Relaxed structures: CsSc2F7

In CsSc2F7, one Sc atom in 8 was replaced by Ti or Lu. All runs used one cell of 40 atoms, in which the atoms and the lattice relaxed.

CsSc2F7 (Cmmm), relaxed in HSE06 (our DFT code):
{"group": "Cmmm", "cell": {"a": 6.533, "b": 11.167, "c": 4.118}, "sites": [["Cs", "2a", 0, 0, 0], ["F", "2c", 0, 0.5, 0.5], ["F", "4i", 0, 0.3065, 0], ["F", "8q", 0.1907, 0.1525, 0.5], ["Sc", "4j", 0, 0.3107, 0.5]]}

CsSc2F7 (Cmmm), relaxed in PBEsol (our DFT code):
{"group": "Cmmm", "cell": {"a": 6.502, "b": 11.028, "c": 4.1}, "sites": [["Cs", "2a", 0, 0, 0], ["F", "2c", 0, 0.5, 0.5], ["F", "4i", 0, 0.3051, 0], ["F", "8q", 0.1901, 0.1511, 0.5], ["Sc", "4j", 0, 0.3098, 0.5]]}

CsSc2F7 (Cmmm), relaxed in SG4 (VASP):
{"group": "Cmmm", "cell": {"a": 6.531, "b": 11.078, "c": 4.115}, "sites": [["Cs", "2a", 0, 0, 0], ["F", "2c", 0, 0.5, 0.5], ["F", "4i", 0, 0.3052, 0], ["F", "8q", 0.1901, 0.1513, 0.5], ["Sc", "4j", 0, 0.3099, 0.5]]}

Ti substituting for Sc in CsSc2F7 (Cmmm), 1 in 8, spin-polarized, relaxed in HSE06 (our DFT code):
40
Lattice="-6.5072 0 -4.1097 6.5072 0 -4.1097 0 -11.1777 4.1097" pbc="T T T"
Sc 0.005 -3.486 -6.165
F -1.207 -1.716 -6.165
F 1.331 -1.69 -6.165
F 0 -7.75 -4.11
Cs -3.254 -5.584 -4.108
F 0 -3.419 -4.11
F -3.254 -2.155 -4.106
F 3.254 -2.155 -4.113
Cs 0 -0.007 -4.11
F 3.254 -11.16 -2.055
F -1.243 -9.479 -2.055
F 1.23 -9.475 -2.055
Sc -3.254 -9.062 -2.055
Sc 3.254 -9.084 -2.055
Sc 0.002 -7.711 -2.055
F -4.495 -7.295 -2.055
F -2.012 -7.295 -2.055
F 2.01 -7.295 -2.055
F 4.497 -7.295 -2.055
F -6.501 -5.58 -2.055
F -0.006 -5.58 -2.055
F -4.484 -3.87 -2.055
F -2.024 -3.87 -2.055
F 2.012 -3.884 -2.055
F 4.496 -3.884 -2.055
Sc -0.005 -3.486 -2.055
Ti -3.254 -2.124 -2.055
Sc 3.254 -2.112 -2.055
F -1.331 -1.69 -2.055
F 1.207 -1.716 -2.055
F 3.254 -0.013 -2.055
F -3.254 -9.014 -0.002
F 3.254 -9.014 0.002
F 0 -7.75 0
Cs -3.254 -5.584 -0.001
F 0 -3.419 0
Cs 0 -0.007 0
F -1.23 -9.475 2.055
F 1.243 -9.479 2.055
Sc -0.002 -7.711 2.055

Ti substituting for Sc in CsSc2F7 (Cmmm), 1 in 8, spin-polarized, relaxed in PBEsol (our DFT code):
40
Lattice="-6.4754 0 -4.0906 6.4754 0 -4.0906 0 -11.0324 4.0906" pbc="T T T"
Sc 0.006 -3.429 -6.136
F -1.197 -1.676 -6.136
F 1.319 -1.656 -6.136
F 0 -7.665 -4.091
Cs -3.238 -5.512 -4.091
Cs 3.238 -5.512 -4.09
F 0 -3.355 -4.091
F -3.238 -2.137 -4.082
F 3.238 -2.137 -4.099
Cs 0 -0.007 -4.091
F 3.238 -11.028 -2.045
F -1.231 -9.371 -2.045
F 1.221 -9.372 -2.045
Sc 3.238 -8.962 -2.045
Sc -3.238 -8.935 -2.045
Sc 0.002 -7.621 -2.045
F -4.469 -7.183 -2.045
F -2.006 -7.183 -2.045
F 2.004 -7.188 -2.045
F 4.471 -7.188 -2.045
F -6.467 -5.507 -2.045
F -0.009 -5.507 -2.045
F -4.453 -3.832 -2.045
F -2.022 -3.832 -2.045
F 2.004 -3.849 -2.045
F 4.471 -3.849 -2.045
Sc -0.006 -3.429 -2.045
Ti -3.238 -2.109 -2.045
Sc 3.238 -2.093 -2.045
F -1.319 -1.656 -2.045
F 1.197 -1.676 -2.045
F 3.238 -0.007 -2.045
F -3.238 -8.882 -0.002
F 3.238 -8.882 0.002
F 0 -7.665 0
F 0 -3.355 0
Cs 0 -0.007 0
F -1.221 -9.372 2.045
F 1.231 -9.371 2.045
Sc -0.002 -7.621 2.045

Ti substituting for Sc in CsSc2F7 (Cmmm), 1 in 8, spin-polarized, relaxed in r2SCAN (our DFT code):
40
Lattice="-6.4853 0 -4.108 6.4853 0 -4.108 0 -11.1044 4.108" pbc="T T T"
Sc 0.006 -3.455 -6.162
F -1.201 -1.693 -6.162
F 1.321 -1.673 -6.162
F 0 -7.713 -4.108
Cs -3.243 -5.548 -4.108
Cs 3.243 -5.548 -4.108
F 0 -3.38 -4.108
F -3.243 -2.151 -4.104
F 3.243 -2.151 -4.112
Cs 0 -0.007 -4.108
F 3.243 -11.093 -2.054
F -1.235 -9.427 -2.054
F 1.224 -9.425 -2.054
Sc -3.243 -8.996 -2.054
Sc 3.243 -9.02 -2.054
Sc 0.002 -7.667 -2.054
F -4.477 -7.236 -2.054
F -2.008 -7.236 -2.054
F 2.007 -7.239 -2.054
F 4.478 -7.239 -2.054
F -6.479 -5.544 -2.054
F -0.007 -5.544 -2.054
F -4.464 -3.855 -2.054
F -2.021 -3.855 -2.054
F 2.007 -3.868 -2.054
F 4.478 -3.868 -2.054
Sc -0.006 -3.455 -2.054
Ti -3.243 -2.118 -2.054
Sc 3.243 -2.104 -2.054
F -1.321 -1.673 -2.054
F 1.201 -1.693 -2.054
F 3.243 -0.009 -2.054
F -3.243 -8.94 -0.002
F 3.243 -8.94 0.002
F 0 -7.713 0
F 0 -3.38 0
Cs 0 -0.007 0
F -1.224 -9.425 2.054
F 1.235 -9.427 2.054
Sc -0.002 -7.667 2.054

Lu substituting for Sc in CsSc2F7 (Cmmm), 1 in 8, relaxed in HSE06 (our DFT code):
40
Lattice="-6.5837 0 -4.1462 6.5837 0 -4.1462 0 -11.2006 4.1462" pbc="T T T"
Sc -0.036 -3.498 -6.219
F -1.284 -1.712 -6.219
F 1.16 -1.727 -6.219
F -3.292 -2.177 -4.211
Cs 0 -11.183 -4.146
F 0 -7.768 -4.146
F 0 -3.451 -4.146
F 3.292 -2.177 -4.082
F -3.292 -11.177 -2.073
F 3.292 -11.119 -2.073
F -1.26 -9.485 -2.073
F 1.255 -9.47 -2.073
Sc -3.292 -9.071 -2.073
Sc 3.292 -9.034 -2.073
Sc -0.001 -7.72 -2.073
F -4.552 -7.305 -2.073
F -2.031 -7.305 -2.073
F 2.036 -7.297 -2.073
F 4.547 -7.297 -2.073
F 0.026 -5.619 -2.073
F 6.558 -5.619 -2.073
F -4.6 -3.945 -2.073
F -1.984 -3.945 -2.073
F 2.043 -3.907 -2.073
F 4.541 -3.907 -2.073
Sc 0.036 -3.498 -2.073
Lu -3.292 -2.125 -2.073
Sc 3.292 -2.117 -2.073
F -1.16 -1.727 -2.073
F 1.284 -1.712 -2.073
Cs 0 -11.183 0
F -3.292 -9.007 -0.002
F 3.292 -9.007 0.002
F 0 -7.768 0
Cs -3.292 -5.616 0
Cs 3.292 -5.616 0
F 0 -3.451 0
F -1.255 -9.47 2.073
F 1.26 -9.485 2.073
Sc 0.001 -7.72 2.073

Lu substituting for Sc in CsSc2F7 (Cmmm), 1 in 8, relaxed in PBEsol (our DFT code):
40
Lattice="-6.5497 0 -4.1265 6.5497 0 -4.1265 0 -11.0595 4.1265" pbc="T T T"
Sc -0.036 -3.443 -6.19
F -1.271 -1.676 -6.19
F 1.156 -1.685 -6.19
F -3.275 -2.171 -4.187
Cs 0 -11.041 -4.127
F 0 -7.685 -4.126
F 0 -3.39 -4.127
F 3.275 -2.171 -4.066
F -3.275 -11.04 -2.063
F 3.275 -10.982 -2.063
F -1.248 -9.381 -2.063
F 1.244 -9.366 -2.063
Sc -3.275 -8.949 -2.063
Sc 3.275 -8.911 -2.063
Sc -0.002 -7.631 -2.063
F -4.524 -7.199 -2.063
F -2.026 -7.199 -2.063
F 2.03 -7.189 -2.063
F 4.52 -7.189 -2.063
F 0.025 -5.547 -2.063
F 6.524 -5.547 -2.063
F -4.572 -3.909 -2.063
F -1.978 -3.909 -2.063
F 2.037 -3.872 -2.063
F 4.512 -3.872 -2.063
Sc 0.036 -3.443 -2.063
Lu -3.275 -2.106 -2.063
Sc 3.275 -2.101 -2.063
F -1.156 -1.685 -2.063
F 1.271 -1.676 -2.063
Cs 0 -11.041 0
F -3.275 -8.88 -0.002
F 3.275 -8.88 0.002
F 0 -7.685 0
Cs -3.275 -5.544 0
Cs 3.275 -5.544 0
F 0 -3.39 0
F -1.244 -9.366 2.063
F 1.248 -9.381 2.063
Sc 0.002 -7.631 2.063

Lu substituting for Sc in CsSc2F7 (Cmmm), 1 in 8, relaxed in r2SCAN (our DFT code):
40
Lattice="-6.5599 0 -4.1421 6.5599 0 -4.1421 0 -11.1254 4.1421" pbc="T T T"
Sc -0.035 -3.466 -6.213
F -1.274 -1.69 -6.213
F 1.161 -1.701 -6.213
F -3.28 -2.182 -4.202
Cs 0 -11.109 -4.142
F 0 -7.73 -4.142
F 0 -3.411 -4.142
F 3.28 -2.182 -4.082
F -3.28 -11.106 -2.071
F 3.28 -11.05 -2.071
F -1.252 -9.431 -2.071
F 1.248 -9.418 -2.071
Sc -3.28 -9.004 -2.071
Sc 3.28 -8.969 -2.071
Sc -0.001 -7.674 -2.071
F -4.532 -7.246 -2.071
F -2.028 -7.246 -2.071
F 2.031 -7.237 -2.071
F 4.529 -7.237 -2.071
F 0.025 -5.579 -2.071
F 6.535 -5.579 -2.071
F -4.579 -3.926 -2.071
F -1.981 -3.926 -2.071
F 2.039 -3.889 -2.071
F 4.521 -3.889 -2.071
Sc 0.035 -3.466 -2.071
Lu -3.28 -2.117 -2.071
Sc 3.28 -2.11 -2.071
F -1.161 -1.701 -2.071
F 1.274 -1.69 -2.071
Cs 0 -11.109 0
F -3.28 -8.935 -0.002
F 3.28 -8.935 0.002
F 0 -7.73 0
Cs -3.28 -5.576 0
Cs 3.28 -5.576 0
F 0 -3.411 0
F -1.248 -9.418 2.071
F 1.252 -9.431 2.071
Sc 0.001 -7.674 2.071

Lu substituting for Sc in CsSc2F7 (Cmmm), 1 in 8, relaxed in SG4 (VASP):
40
Lattice="-6.5806 0 -4.1432 6.5806 0 -4.1432 0 -11.1111 4.1432" pbc="T T T"
Sc -0.037 -3.461 -6.215
F -1.279 -1.687 -6.215
F 1.16 -1.697 -6.215
F -3.29 -2.179 -4.206
Cs 0 -11.092 -4.143
F 0 -7.719 -4.143
F 0 -3.408 -4.143
F 3.29 -2.179 -4.08
F -3.29 -11.09 -2.072
F 3.29 -11.03 -2.072
F -1.255 -9.422 -2.072
F 1.251 -9.406 -2.072
Sc -3.29 -8.991 -2.072
Sc 3.29 -8.953 -2.072
Sc -0.002 -7.666 -2.072
F -4.546 -7.236 -2.072
F -2.035 -7.236 -2.072
F 2.039 -7.225 -2.072
F 4.542 -7.225 -2.072
F 0.026 -5.574 -2.072
F 6.554 -5.574 -2.072
F -4.595 -3.926 -2.072
F -1.986 -3.926 -2.072
F 2.046 -3.888 -2.072
F 4.534 -3.888 -2.072
Sc 0.037 -3.461 -2.072
Lu -3.29 -2.115 -2.072
Sc 3.29 -2.11 -2.072
F -1.16 -1.697 -2.072
F 1.279 -1.687 -2.072
Cs 0 -11.092 0
F -3.29 -8.922 -0.002
F 3.29 -8.922 0.002
F 0 -7.719 0
Cs -3.29 -5.571 0
Cs 3.29 -5.571 0
F 0 -3.408 0
F -1.251 -9.406 2.072
F 1.255 -9.422 2.072
Sc 0.002 -7.666 2.072
